Relaxed crystal structures

Ce2In3Ge3 (Pmmm), relaxed in r2SCAN:
{"group": "Pmmm", "cell": {"a": 4.526, "b": 4.784, "c": 8.553}, "sites": [["Ce", "2q", 0, 0, 0.2627], ["In", "1e", 0, 0.5, 0], ["In", "2t", 0.5, 0.5, 0.2605], ["Ge", "1b", 0.5, 0, 0], ["Ge", "1d", 0.5, 0, 0.5], ["Ge", "1g", 0, 0.5, 0.5]]}

Pr4InGe3 (Pmm2), relaxed in r2SCAN:
{"group": "Pmm2", "cell": {"a": 4.183, "b": 4.536, "c": 11.476}, "sites": [["Pr", "1a", 0, 0, 0], ["Pr", "1b", 0, 0.5, 0.4871], ["Pr", "1c", 0.5, 0, 0.2718], ["Pr", "1d", 0.5, 0.5, 0.781], ["In", "1a", 0, 0, 0.7062], ["Ge", "1b", 0, 0.5, 0.2121], ["Ge", "1c", 0.5, 0, 0.5486], ["Ge", "1d", 0.5, 0.5, 0.0597]]}

Ho4GaGe3 (Pmm2), relaxed in r2SCAN:
{"group": "Pmm2", "cell": {"a": 3.93, "b": 4.272, "c": 10.656}, "sites": [["Ho", "1a", 0, 0, 0], ["Ho", "1b", 0, 0.5, 0.4989], ["Ho", "1c", 0.5, 0, 0.2762], ["Ho", "1d", 0.5, 0.5, 0.7772], ["Ga", "1a", 0, 0, 0.718], ["Ge", "1b", 0, 0.5, 0.2242], ["Ge", "1c", 0.5, 0, 0.557], ["Ge", "1d", 0.5, 0.5, 0.054]]}

Ce2In3Ge3 (P1), relaxed in r2SCAN:
{"group": "P1", "cell": {"a": 4.339, "b": 4.694, "c": 10.358, "alpha": 101.29, "beta": 101.61, "gamma": 90.35}, "sites": [["Ce", "1a", 0, 0, 0], ["Ce", "1a", 0.1765, 0.5557, 0.3586], ["In", "1a", 0.3393, 0.0198, 0.6878], ["In", "1a", 0.7457, 0.0748, 0.4943], ["In", "1a", 0.8396, 0.5962, 0.6904], ["Ge", "1a", 0.4364, 0.5099, 0.8828], ["Ge", "1a", 0.5688, 0.5082, 0.127], ["Ge", "1a", 0.6094, 0.0477, 0.2319]]}

La2In3Ge3 (Pmmm), relaxed in r2SCAN:
{"group": "Pmmm", "cell": {"a": 4.614, "b": 4.819, "c": 8.792}, "sites": [["La", "2q", 0, 0, 0.2606], ["In", "1e", 0, 0.5, 0], ["In", "2t", 0.5, 0.5, 0.261], ["Ge", "1b", 0.5, 0, 0], ["Ge", "1d", 0.5, 0, 0.5], ["Ge", "1g", 0, 0.5, 0.5]]}

La2In3Ge3 (Cm), no spin, relaxed in r2SCAN:
{"group": "Cm", "cell": {"a": 20.319, "b": 4.4, "c": 4.698, "beta": 100.78}, "sites": [["La", "2a", 0, 0, 0], ["La", "2a", 0.1802, 0, 0.5658], ["In", "2a", 0.3359, 0, 0.9614], ["In", "2a", 0.432, 0, 0.4819], ["In", "2a", 0.8363, 0, 0.5413], ["Ge", "2a", 0.5637, 0, 0.5179], ["Ge", "2a", 0.6166, 0, 0.0549], ["Ge", "2a", 0.7393, 0, 0.055]]}
